Relaxed surfaces of BaNiO3 (P63/mmc)

Miller indices refer to the conventional cell with roughly a = 5.6 Å, c = 4.8 Å. A slab's termination, or an adsorbate's site, needn't be the most stable one. Unless it was free, the lattice is the bulk crystal's, which may come from another functional.

A (11-21) slab (20 Ba, 20 Ni and 60 O atoms), relaxed in r2SCAN+U with the first 32 atoms held:
100
Lattice="7.4003 0 0 -1.8582 14.6835 0 0 0 27.9599" pbc="T T F"
Ni 6.786 0.541 12.156
Ni 5.857 7.883 12.156
O 6.015 2.179 12.619
O 5.086 9.521 12.619
O 1.108 0.939 12.764
Ba 4.472 4.756 12.764
O 0.179 8.281 12.764
Ba 3.543 12.097 12.764
O 1.722 5.963 12.909
O 0.793 13.305 12.909
Ni 0 6.523 13.372
Ni -0.929 13.865 13.372
O 5.678 7.083 13.835
O 4.749 14.424 13.835
Ba 3.858 0.948 13.98
O -0.179 4.765 13.98
Ba 2.929 8.29 13.98
O -1.108 12.106 13.98
O 2.315 3.525 14.125
O 1.386 10.867 14.125
Ni 1.543 5.163 14.588
Ni 0.614 12.504 14.588
O 0.772 6.801 15.051
O -0.158 14.142 15.051
Ba 0.158 2.035 15.196
O 3.265 5.561 15.196
Ba -0.772 9.377 15.196
O 2.336 12.903 15.196
O 4.808 3.243 15.341
O 3.879 10.585 15.341
Ni 3.086 3.803 15.804
Ni 2.157 11.144 15.804
O 1.467 6.248 7.959
O 3.71 4.164 8.074
O 2.892 11.589 8.071
Ba 5.817 10.277 8.253
Ni 2.019 4.574 8.53
Ni 1.157 12.062 8.52
O 0.413 5.559 8.666
O -0.54 12.609 8.724
O 0.983 10.229 9.076
O 1.939 2.869 9.178
O 3.578 9.026 9.228
O 4.433 1.621 9.295
Ba 5.186 6.034 9.282
Ba 4.301 13.696 9.31
Ni 3.66 3.252 9.698
Ni 2.726 10.667 9.671
O 2.832 4.963 10.183
O 1.988 12.362 10.197
O 5.394 3.695 10.343
O 4.482 11.043 10.32
Ba 2.361 0.17 10.399
Ba 1.501 7.502 10.389
O 6.046 8.685 10.441
O 6.976 1.32 10.486
Ni 5.244 1.917 10.917
Ni 4.309 9.265 10.914
O 3.519 2.465 11.407
O 2.585 9.817 11.368
O 5.066 0.147 11.523
O 4.141 7.49 11.504
Ba 0.755 3.584 11.551
O -0.766 6.244 11.679
Ba -0.059 11 11.667
O -1.7 13.582 11.669
O 1.363 4.372 16.262
Ba 5.97 5.581 16.342
O 0.431 11.697 16.26
O 2.928 2.063 16.429
O 1.968 9.366 16.421
O 5.418 0.869 16.554
O 4.487 8.067 16.558
Ba 5.16 12.835 16.614
Ni 4.661 2.487 17.02
Ni 3.698 9.734 17.045
O 3.857 4.139 17.494
Ba 2.29 6.73 17.539
O 2.889 11.368 17.486
O 6.385 2.963 17.567
O 5.448 10.057 17.623
O 0.532 0.611 17.7
O -0.291 7.751 17.804
Ba 1.629 14.02 17.875
Ni 6.235 1.149 18.239
Ni 5.275 8.324 18.265
O 4.526 1.76 18.706
O 3.565 8.859 18.665
Ba 1.753 2.782 18.764
Ba 0.333 10.551 18.759
O -0.642 12.904 18.845
O 4.265 14.114 18.827
O 5.191 6.498 18.889
Ni -1.303 14.518 19.316
O 0.336 5.369 19.379
Ni -0.519 6.922 19.407
O 2.119 0.457 19.807
O 7.066 1.511 19.836
Ba 5.653 3.834 19.855
O 6.197 8.521 19.869

A (10-13) slab (14 Ba, 14 Ni and 42 O atoms), relaxed in r2SCAN+U with the first 30 atoms held:
70
Lattice="5.6503 0 0 2.8252 15.4383 0 0 0 25.9283" pbc="T T F"
O 1.581 5.819 10.929
O 4.07 5.819 10.929
Ni 5.65 1.479 11.086
O 4.406 12.578 11.242
O 6.895 12.578 11.242
Ba 2.825 3.4 11.717
O 5.65 3.216 11.777
Ni 2.825 6.872 11.843
O 5.65 10.528 11.909
Ba 2.825 10.344 11.969
O 1.245 1.166 12.444
O 4.406 1.166 12.444
Ni 5.65 12.265 12.6
O 1.581 7.925 12.757
O 4.07 7.925 12.757
Ba 2.825 14.185 13.232
O 5.65 14.001 13.292
Ni 5.65 2.219 13.358
O 2.825 5.875 13.424
Ba 5.65 5.691 13.484
O 4.406 11.951 13.959
O 6.895 11.951 13.959
Ni 2.825 7.612 14.115
O 1.245 3.272 14.271
O 4.406 3.272 14.271
Ba 5.65 9.533 14.746
O 2.825 9.348 14.806
O 5.65 1.222 14.939
Ni 5.65 13.004 14.873
Ba 2.825 1.038 14.999
O 3.542 14.988 7.594
O 7.759 14.988 7.594
Ni 5.65 10.856 8.111
O 1.425 6.519 8.495
O 4.226 6.519 8.495
O 5.65 12.504 8.649
Ni 5.65 0.721 8.808
Ba 5.65 4.362 9.047
Ba 2.825 12.761 8.962
O 2.825 4.363 9.132
O 4.345 10.519 9.35
O 6.955 10.519 9.35
Ni 2.825 6.128 9.438
O 1.224 1.749 9.725
O 4.426 1.749 9.725
Ba 5.65 8.015 10.223
O 2.825 7.906 10.344
Ni 5.65 11.51 10.321
O 2.825 15.138 10.393
Ba 5.65 15.137 10.617
O 1.553 7.25 15.422
O 4.097 7.25 15.422
Ni 5.65 2.998 15.645
O 4.352 14.045 15.827
O 6.949 14.045 15.827
Ba 2.825 4.947 16.038
O 5.65 4.77 16.365
Ba 2.825 11.426 16.382
O 5.65 12.035 16.446
Ni 2.825 8.266 16.462
O 1.223 2.559 17.071
O 4.428 2.559 17.071
Ni 5.65 13.76 17.126
O 4.138 9.324 17.15
O 7.163 9.324 17.15
Ba 5.65 0.194 17.455
Ba 5.65 7.395 17.729
O 2.825 6.987 17.773
Ni 5.65 3.533 17.885
O 5.65 15.251 17.962
